Relaxed structures: Pnma Nd2S3(101) on F-43m GaAs(110)

1 cell of Nd2S3(101) on 3 of GaAs(110), with [010] along [1-10]; the film is strained by −1.2% and −2.1% in the plane and +1.8% along its normal. The learned potential PET-MAD placed the film on the substrate, for up to three pairs of terminations. DFT then relaxed up to 6 Å on each side of the interface, with the rest of the substrate held and the rest of the film rigid, and the same atoms of each slab alone.

The interface (36 As, 36 Ga, 32 Nd and 48 S atoms), relaxed in r2SCAN+rVV10:
152
Lattice="3.9949 0 0 0 16.9491 0 0 0 64.8" pbc="T T F"
As 3.987 1.229 6.588
As 3.987 6.878 6.588
As 3.987 12.528 6.588
Ga 1.99 2.421 7.257
Ga 1.99 8.071 7.257
Ga 1.99 13.72 7.257
Ga 3.994 0.015 8.741
Ga 3.994 5.665 8.741
Ga 3.994 11.314 8.741
As 1.995 4.246 8.841
As 1.995 9.896 8.841
As 1.995 15.546 8.841
As 3.994 1.387 10.807
Ga 1.997 2.811 10.839
As 3.994 7.037 10.807
Ga 1.997 8.46 10.839
As 3.994 12.687 10.807
Ga 1.997 14.11 10.839
Ga 0 0 12.82
As 1.998 4.237 12.82
Ga 0 5.65 12.82
As 1.998 9.887 12.82
Ga 0 11.299 12.82
As 1.998 15.537 12.82
As 0 1.412 14.818
Ga 1.998 2.825 14.818
As 0 7.062 14.818
Ga 1.998 8.475 14.818
As 0 12.712 14.818
Ga 1.998 14.124 14.818
Ga 0 0 16.815
As 1.998 4.237 16.815
Ga 0 5.65 16.815
As 1.998 9.887 16.815
Ga 0 11.299 16.815
As 1.998 15.537 16.815
As 0 1.412 18.813
Ga 1.998 2.825 18.813
As 0 7.062 18.813
Ga 1.998 8.475 18.813
As 0 12.712 18.813
Ga 1.998 14.124 18.813
Ga 0 0 20.81
As 1.998 4.237 20.81
Ga 0 5.65 20.81
As 1.998 9.887 20.81
Ga 0 11.299 20.81
As 1.998 15.537 20.81
As 0 1.412 22.808
Ga 1.998 2.825 22.808
As 0 7.062 22.808
Ga 1.998 8.475 22.808
As 0 12.712 22.808
Ga 1.998 14.124 22.808
Ga 3.994 11.204 24.704
As 1.997 4.242 24.801
As 1.997 9.835 24.811
As 1.997 15.556 24.792
Ga 3.994 0.035 24.867
Ga 3.994 5.686 24.869
As 3.994 12.647 26.631
Ga 1.996 14.034 26.693
Ga 1.996 2.881 26.829
As 3.994 7.131 26.909
Ga 1.997 8.524 26.895
As 3.994 1.381 26.99
Ga 3.994 11.049 28.4
Ga 3.993 16.335 28.599
As 1.995 4.332 28.759
Ga 3.993 5.681 28.908
As 1.996 15.004 28.854
As 1.997 9.859 29.041
Nd 1.994 1.892 30.457
S 3.992 16.915 30.923
S 3.992 6.732 31.088
S 3.992 3.498 31.374
Nd 1.994 8.683 32.003
Nd 1.994 15.676 32.683
Nd 1.994 4.848 32.779
S 1.993 13.02 32.791
S 3.991 10.104 33.098
S 1.994 1.639 33.314
S 1.994 7.2 34.473
S 3.991 15.619 34.573
Nd 3.99 12.658 34.688
S 3.992 4.396 34.76
Nd 3.991 1.548 35.213
Nd 3.991 8.832 35.752
S 1.993 10.769 35.928
Nd 1.994 5.019 36.811
S 1.992 13.738 36.763
S 1.994 0.436 36.859
S 3.992 3.094 37.657
Nd 3.992 15.461 37.707
S 3.992 6.74 37.758
S 3.99 9.709 38.57
Nd 1.993 11.714 38.776
Nd 1.994 2.001 39.376
Nd 1.994 7.86 39.651
S 1.994 16.133 39.767
S 3.993 13.342 39.906
S 1.995 4.889 40.015
S 3.99 1.798 41.37
S 1.993 10.299 41.482
S 3.992 7.508 41.617
Nd 3.992 15.78 41.734
Nd 3.992 4.69 42.008
Nd 3.993 11.925 42.611
S 1.996 13.933 42.813
S 1.992 16.898 43.629
S 1.994 3.596 43.724
Nd 1.994 8.179 43.677
S 3.992 6.254 44.523
Nd 3.992 1.672 44.573
S 3.992 9.901 44.624
S 3.99 12.869 45.436
Nd 1.993 14.875 45.642
Nd 1.994 5.162 46.242
Nd 1.994 11.02 46.516
S 1.994 2.344 46.633
S 3.993 16.503 46.772
S 1.995 8.049 46.881
S 3.99 4.958 48.236
S 1.993 13.46 48.348
S 3.992 10.668 48.483
Nd 3.992 1.991 48.6
Nd 3.992 7.851 48.874
Nd 3.993 15.085 49.477
S 1.996 0.144 49.679
S 1.992 3.109 50.495
Nd 1.994 11.339 50.543
S 1.994 6.756 50.59
Nd 3.992 4.833 51.439
S 3.992 9.414 51.389
S 3.992 13.061 51.49
S 3.991 15.995 52.331
Nd 1.994 1.025 52.486
Nd 1.994 8.331 53.148
Nd 1.995 14.147 53.613
S 3.993 2.706 53.696
S 1.995 5.532 53.666
S 1.994 11.165 53.816
S 1.994 16.701 55.143
S 3.992 8.196 55.229
S 3.992 13.865 55.569
Nd 3.991 5.108 55.733
Nd 3.989 11.221 55.804
Nd 3.992 1.303 56.139
S 1.994 3.201 56.831
S 1.991 6.343 57.761
S 1.994 10.298 57.818
Nd 3.989 8.252 58.035

The strained slab of Pnma Nd2S3(101) alone (32 Nd and 48 S atoms), relaxed in r2SCAN+rVV10:
80
Lattice="3.9949 0 0 0 16.9491 0 0 0 40.96" pbc="T T F"
Nd 1.992 1.494 6.85
S 3.989 3.37 7.048
S 3.989 16.432 7.025
S 3.989 6.54 7.948
Nd 1.992 8.388 8.692
Nd 1.992 4.645 8.956
Nd 1.991 15.517 8.986
S 1.991 12.895 9.158
S 1.992 1.594 9.549
S 3.989 10.009 9.538
S 3.989 15.563 10.905
S 3.989 4.236 11.007
S 1.992 7.044 11.052
Nd 3.988 12.561 11.06
Nd 3.989 1.454 11.55
Nd 3.989 8.763 12.182
S 1.991 10.71 12.318
S 1.99 13.66 13.117
S 1.992 0.358 13.213
Nd 1.992 4.941 13.165
S 3.989 3.016 14.011
S 3.99 6.663 14.112
Nd 3.99 15.384 14.061
S 3.988 9.632 14.924
Nd 1.991 11.637 15.13
Nd 1.991 1.924 15.73
Nd 1.992 7.783 16.004
S 1.992 16.056 16.121
S 3.991 13.265 16.26
S 1.993 4.812 16.369
S 3.988 1.721 17.724
S 1.99 10.222 17.836
S 3.99 7.43 17.971
Nd 3.99 15.703 18.088
Nd 3.989 4.613 18.362
Nd 3.99 11.848 18.965
S 1.994 13.855 19.167
Nd 1.992 8.102 20.031
S 1.99 16.821 19.983
S 1.992 3.518 20.078
Nd 3.99 1.595 20.927
S 3.989 6.176 20.877
S 3.99 9.823 20.978
S 3.988 12.792 21.79
Nd 1.991 14.797 21.996
Nd 1.991 5.084 22.596
Nd 1.992 10.943 22.87
S 1.992 2.267 22.987
S 3.991 16.425 23.126
S 1.993 7.972 23.235
S 3.988 4.881 24.59
S 1.99 13.382 24.702
S 3.99 10.591 24.837
Nd 3.99 1.914 24.954
Nd 3.989 7.773 25.228
Nd 3.99 15.008 25.831
S 1.994 0.066 26.033
S 1.99 3.032 26.849
S 1.992 6.678 26.945
Nd 1.992 11.262 26.897
S 3.989 9.337 27.743
Nd 3.99 4.755 27.793
S 3.99 12.983 27.844
S 3.989 15.917 28.685
Nd 1.992 0.948 28.84
Nd 1.992 8.253 29.502
S 3.991 2.629 30.049
S 1.992 5.455 30.02
Nd 1.993 14.069 29.967
S 1.992 11.088 30.169
S 1.991 16.623 31.497
S 3.99 8.119 31.583
S 3.99 13.787 31.923
Nd 3.989 5.03 32.087
Nd 3.987 11.143 32.158
Nd 3.99 1.225 32.493
S 1.991 3.124 33.185
S 1.989 6.266 34.115
S 1.992 10.22 34.172
Nd 3.987 8.175 34.389
